Relaxed structures: In0.375Ga0.625As0.8125Sb0.1875/In0.1875Al0.0625Ga0.75As0.5Sb0.5 on InP(001)

Each layer is strained to the substrate's lattice, and an alloy is one quasirandom cell.

Bulk In0.1875Al0.0625Ga0.75As0.5Sb0.5, strained in its (001) plane (1 Al, 8 As, 12 Ga, 3 In and 8 Sb atoms), relaxed in r2SCAN+rVV10:
32
Lattice="8.3226 0 0 0 8.3226 0 0 0 12.0515" pbc="T T T"
In 4.075 4.159 0.646
Ga 4.153 8.308 0.748
In 0.101 4.276 0.75
Ga 0.002 8.23 0.839
As 2.091 8.291 2.183
As 6.227 8.281 2.185
As 2.125 4.203 2.372
Sb 6.215 4.18 2.385
Al 2.069 2.043 3.561
Ga 6.269 1.906 3.695
Ga 2.148 6.301 3.688
Ga 6.153 6.402 3.786
Sb 4.13 1.95 5.167
As 4.118 6.393 5.15
Sb 0.044 2.033 5.26
Sb 0.021 6.286 5.265
In 4.166 4.276 6.653
Ga 8.316 4.158 6.801
Ga 4.055 8.22 6.771
Ga 0.117 8.32 6.892
As 2.124 8.279 8.297
Sb 6.21 8.288 8.28
Sb 2.046 4.181 8.412
Sb 6.274 4.193 8.429
Ga 2.171 1.922 9.769
Ga 6.13 2.022 9.871
Ga 2.079 6.384 9.869
Ga 6.254 6.306 9.971
As 4.12 1.945 11.277
Sb 0.02 1.962 11.287
As 0.033 6.39 11.289
As 4.137 6.366 11.276

A superlattice of the two layers (2 Al, 32 As, 32 Ga, 14 In and 16 Sb atoms), relaxed in r2SCAN:
96
Lattice="8.3226 0 0 0 8.3226 0 0 0 35.8193" pbc="T T T"
Ga 4.177 4.205 0.616
Ga 8.302 4.092 0.656
Ga 4.145 8.298 0.739
In 0.029 0.07 0.849
As 2.086 4.061 1.989
As 6.234 4.078 2.044
As 6.119 0.11 2.213
As 2.221 0.104 2.257
In 2.047 6.158 3.549
Ga 6.179 2.142 3.612
Ga 2.147 2.174 3.595
In 6.285 6.211 3.583
As 0.015 2.123 4.89
As 4.148 2.234 5.101
As 0.021 6.222 5.15
Sb 4.15 6.129 5.292
In 0.083 0.088 6.553
In 0.003 4.086 6.645
In 4.061 0.153 6.701
Ga 4.159 4.041 6.793
As 2.144 4.099 8.2
As 6.18 4.084 8.198
As 2.025 0.036 8.324
Sb 6.282 0.019 8.314
Ga 6.3 6.075 9.648
Ga 2.029 6.183 9.584
Ga 2.088 2.117 9.672
Ga 6.226 2.193 9.747
As 0.014 2.217 11
As 0.017 6.073 11.039
As 4.144 2.116 11.105
Sb 4.151 6.206 11.163
In 8.308 0.023 12.4
Ga 0.03 4.088 12.549
Ga 4.169 0.13 12.553
Ga 4.136 4.028 12.649
As 2.129 0.123 13.906
As 6.188 0.119 13.942
As 2.05 4.025 14.004
As 6.274 4.02 13.954
In 6.294 6.244 15.36
In 2.043 6.281 15.354
Ga 2.057 2.016 15.461
Ga 6.259 2.047 15.468
As 4.149 1.964 16.842
As 0.005 1.983 16.876
As 0.011 6.365 16.968
Sb 4.165 6.302 17.065
Ga 8.322 0.026 18.41
In 0.054 4.166 18.371
Ga 4.16 0.127 18.504
In 4.085 3.976 18.491
As 2.049 0.052 19.855
As 6.267 0.052 19.871
As 2.043 4.177 20.066
Sb 6.26 4.152 20.137
Al 2.031 2.063 21.303
Ga 2.121 6.328 21.331
Ga 6.176 6.442 21.433
Ga 6.308 1.912 21.47
As 4.117 6.413 22.79
Sb 4.126 1.964 22.869
Sb 0.056 2.041 23.035
Sb 0.02 6.306 22.952
In 4.167 4.306 24.333
Ga 8.316 4.189 24.519
Ga 4.051 8.222 24.452
Ga 0.12 8.31 24.615
As 2.129 8.274 25.997
Sb 6.206 8.285 25.977
Sb 2.053 4.189 26.113
Sb 6.268 4.202 26.133
Ga 2.165 1.917 27.469
Ga 6.134 2.02 27.574
Ga 2.078 6.388 27.566
Ga 6.259 6.313 27.673
As 4.116 1.93 28.971
Sb 0.024 1.957 29.015
As 0.04 6.4 28.997
As 4.135 6.377 28.95
In 4.064 4.169 30.339
In 0.124 4.291 30.514
Ga 4.153 8.287 30.499
Ga 0.006 8.217 30.635
As 2.128 8.269 31.972
As 6.196 8.254 31.962
As 2.166 4.228 32.115
Sb 6.187 4.207 32.07
Al 2.124 2.063 33.284
Ga 6.213 1.946 33.369
Ga 2.205 6.285 33.517
Ga 6.104 6.354 33.57
Sb 0.021 2.089 34.826
Sb 4.152 2.035 34.944
Sb 0.004 6.226 34.977
As 4.147 6.301 35.083
